Relaxed structures: P2/c ScNbO4(010) on R-3c AlF3(01-12)

1 cell of ScNbO4(010) on 1 of AlF3(01-12), with [100] along [2-1-10]; the film is strained by +0.1% and −2.3% in the plane and +1.2% along its normal. The learned potential PET-MAD placed the film on the substrate, for up to three pairs of terminations. DFT then relaxed up to 6 Å on each side of the interface, with the rest of the substrate held and the rest of the film rigid, and the same atoms of each slab alone.

The interface (12 Al, 36 F, 8 Nb, 32 O and 8 Sc atoms), relaxed in r2SCAN+rVV10:
96
Lattice="4.7951 0 0 0 4.9969 0 0 0 56" pbc="T T F"
F 4.311 1.122 6.611
F 1.106 4.502 7.937
F 1.519 2.048 7.992
Al 0.034 0.986 8.193
Al 2.393 3.463 8.542
F 3.85 2.482 8.704
F 3.426 4.879 8.655
F 0.468 0.884 10.047
F 1.852 3.39 10.186
F 3.352 1.811 11.487
F 3.835 4.304 11.484
Al 0.007 0.793 11.807
Al 2.402 3.288 11.886
F 0.957 2.273 12.204
F 1.441 4.771 12.204
F 4.311 0.692 13.583
F 2.882 3.191 13.583
F 1.441 1.61 14.962
F 0.957 4.108 14.962
Al 0 0.593 15.311
Al 2.398 3.092 15.311
F 3.839 2.075 15.661
F 3.354 4.573 15.661
F 0.484 0.494 17.04
F 1.913 2.993 17.04
F 3.354 1.412 18.419
F 3.839 3.911 18.419
Al 0 0.395 18.768
Al 2.398 2.894 18.768
F 0.957 1.877 19.118
F 1.441 4.376 19.118
F 4.311 0.297 20.497
F 2.882 2.795 20.497
F 1.445 1.201 21.845
F 0.948 3.706 21.902
Al 0.001 0.2 22.241
Al 2.393 2.685 22.217
F 3.843 1.686 22.571
F 3.345 4.177 22.583
F 1.873 2.504 23.941
F 0.516 0.161 23.979
F 3.88 3.471 25.102
F 3.359 0.946 25.212
Al 2.493 2.452 25.616
Al 4.746 4.899 25.71
F 1.473 3.921 25.886
F 1.049 1.39 26.245
F 3.416 2.399 27.167
O 4.109 4.898 27.488
O 1.417 3.27 28.217
Sc 0.291 1.533 28.45
Nb 2.879 4.09 28.843
O 1.942 0.759 29.306
O 4.031 2.724 29.623
O 4.104 0.228 30.38
O 1.93 3.267 30.708
Nb 2.88 1.64 31.086
Sc 0.419 4.087 31.759
O 1.611 0.777 32.158
O 4.138 2.374 32.27
O 1.622 3.288 33.478
O 4.133 4.87 33.484
Sc 0.477 1.582 33.878
Nb 2.874 4.079 34.634
O 1.818 0.655 35.115
O 3.935 2.51 35.115
O 3.933 0.011 36.294
O 1.815 3.152 36.29
Nb 2.874 1.581 36.774
Sc 0.476 4.079 37.531
O 1.621 0.79 37.928
O 4.131 2.372 37.926
O 1.622 3.288 39.221
O 4.133 4.87 39.227
Sc 0.477 1.582 39.621
Nb 2.874 4.079 40.376
O 1.818 0.655 40.858
O 3.935 2.51 40.858
O 3.933 0.011 42.037
O 1.815 3.152 42.033
Nb 2.874 1.581 42.517
Sc 0.476 4.079 43.274
O 1.621 0.79 43.67
O 4.131 2.372 43.669
O 1.621 3.277 44.937
O 4.133 4.881 44.941
Sc 0.477 1.583 45.371
Nb 2.874 4.079 46.07
O 1.804 0.62 46.596
O 3.945 2.546 46.598
O 3.962 0.056 47.738
O 1.782 3.101 47.731
Nb 2.869 1.577 48.317
Sc 0.473 4.073 48.792
O 1.724 0.6 49.399
O 4.011 2.56 49.401

The strained slab of P2/c ScNbO4(010) alone (8 Nb, 32 O and 8 Sc atoms), relaxed in r2SCAN+rVV10:
48
Lattice="4.7951 0 0 0 4.9969 0 0 0 35.84" pbc="T T F"
O 4.013 0.044 7.092
O 1.719 3.103 7.093
Sc 0.469 1.571 7.681
Nb 2.867 4.071 8.175
O 1.776 0.606 8.754
O 3.961 2.541 8.752
O 3.937 0.032 9.9
O 1.802 3.117 9.901
Nb 2.87 1.574 10.414
Sc 0.472 4.073 11.124
O 4.128 2.374 11.549
O 1.614 0.773 11.55
O 1.617 3.281 12.824
O 4.128 4.862 12.83
Sc 0.472 1.574 13.223
Nb 2.869 4.072 13.979
O 1.813 0.648 14.461
O 3.93 2.503 14.461
O 3.928 0.003 15.64
O 1.81 3.144 15.636
Nb 2.868 1.574 16.12
Sc 0.47 4.072 16.877
O 1.616 0.782 17.273
O 4.126 2.365 17.272
O 1.617 3.281 18.567
O 4.128 4.862 18.572
Sc 0.472 1.574 18.966
Nb 2.869 4.072 19.722
O 1.813 0.648 20.204
O 3.93 2.503 20.204
O 3.928 0.003 21.383
O 1.81 3.144 21.379
Nb 2.868 1.574 21.863
Sc 0.47 4.072 22.619
O 1.616 0.782 23.016
O 4.126 2.365 23.014
O 1.616 3.27 24.282
O 4.128 4.874 24.287
Sc 0.472 1.575 24.717
Nb 2.869 4.072 25.416
O 1.799 0.612 25.942
O 3.94 2.539 25.943
O 3.957 0.048 27.084
O 1.777 3.094 27.077
Nb 2.864 1.57 27.663
Sc 0.468 4.066 28.137
O 1.718 0.593 28.745
O 4.006 2.552 28.746
